Relaxed structures: Al0.9375Ga0.0625As0.375Sb0.625/GaSb on GaSb(001)

Each layer is strained to the substrate's lattice, and an alloy is one quasirandom cell.

A superlattice of the two layers (Al23As9Ga25Sb39), relaxed in r2SCAN:
96
Lattice="8.6394 0 0 0 8.6394 0 0 0 35.84" pbc="T T T"
Al 0.099 4.32 0.717
Al 4.212 4.32 0.705
Al 0.01 0 0.778
Al 4.312 -0.001 0.766
As 6.469 0 2.095
As 2.166 4.32 2.12
As 2.17 8.638 2.101
Sb 6.468 4.32 2.15
Al 2.173 2.15 3.434
Al 2.172 6.49 3.438
Al 6.463 2.025 3.545
Al 6.463 6.614 3.546
Sb 0.035 2.116 5.003
Sb 0.032 6.523 5.008
Sb 4.28 2.118 5.069
Sb 4.282 6.521 5.072
Al 0.004 4.316 6.481
Al 0.119 0.003 6.605
Al 4.316 4.317 6.573
Al 4.184 0.002 6.688
As 2.107 0 8.084
Sb 6.513 0 8.068
Sb 2.117 4.319 8.075
Sb 6.526 4.317 8.078
Al 2.044 2.043 9.508
Al 2.046 6.596 9.509
Ga 6.591 2.15 9.604
Al 6.608 6.487 9.624
As 0.039 2.125 10.995
Sb 4.292 2.125 10.971
As 0.048 6.515 11.002
Sb 4.288 6.516 10.972
Al 0.114 4.316 12.279
Al 0.018 0.004 12.381
Al 4.185 4.32 12.439
Al 4.317 0.001 12.546
As 2.124 0.003 13.788
As 6.526 0 13.771
As 2.106 4.318 13.791
Sb 6.512 4.319 13.754
Al 2.13 2.153 15.115
Al 2.13 6.488 15.112
Al 6.508 2.052 15.183
Al 6.508 6.587 15.182
Sb 0.017 2.142 16.723
Sb 4.302 2.142 16.663
Sb 0.018 6.498 16.722
Sb 4.302 6.497 16.662
Ga 4.296 0 18.221
Ga 4.322 4.32 18.185
Ga 8.638 4.32 18.223
Ga 0.025 0 18.262
Sb 6.47 0 19.741
Sb 2.17 4.32 19.737
Sb 6.471 4.32 19.737
Sb 2.171 0 19.786
Ga 2.167 2.171 21.284
Ga 6.474 2.161 21.271
Ga 2.167 6.469 21.285
Ga 6.474 6.48 21.271
Sb 4.323 2.164 22.813
Sb 8.637 2.164 22.8
Sb 4.323 6.475 22.813
Sb 8.637 6.476 22.8
Ga 0 0 24.328
Ga 4.321 0 24.336
Ga 4.322 4.32 24.342
Ga 8.637 4.32 24.334
Sb 2.158 0 25.863
Sb 6.482 0 25.863
Sb 2.158 4.32 25.864
Sb 6.482 4.32 25.864
Ga 2.159 2.16 27.394
Ga 6.481 2.162 27.39
Ga 2.159 6.48 27.394
Ga 6.481 6.478 27.39
Sb 4.323 2.163 28.919
Sb 8.636 2.163 28.921
Sb 4.323 6.477 28.919
Sb 8.636 6.477 28.921
Ga 4.328 0 30.442
Ga 8.63 0 30.443
Ga 0.001 4.32 30.456
Ga 4.32 4.32 30.456
Sb 2.159 0 31.943
Sb 6.479 0 31.989
Sb 2.16 4.32 31.987
Sb 6.48 4.32 31.99
Ga 2.163 2.135 33.489
Ga 6.478 2.161 33.524
Ga 2.162 6.504 33.489
Ga 6.478 6.478 33.523
Sb 0.018 2.143 35.04
Sb 4.302 2.143 35.035
Sb 0.018 6.496 35.04
Sb 4.302 6.496 35.034
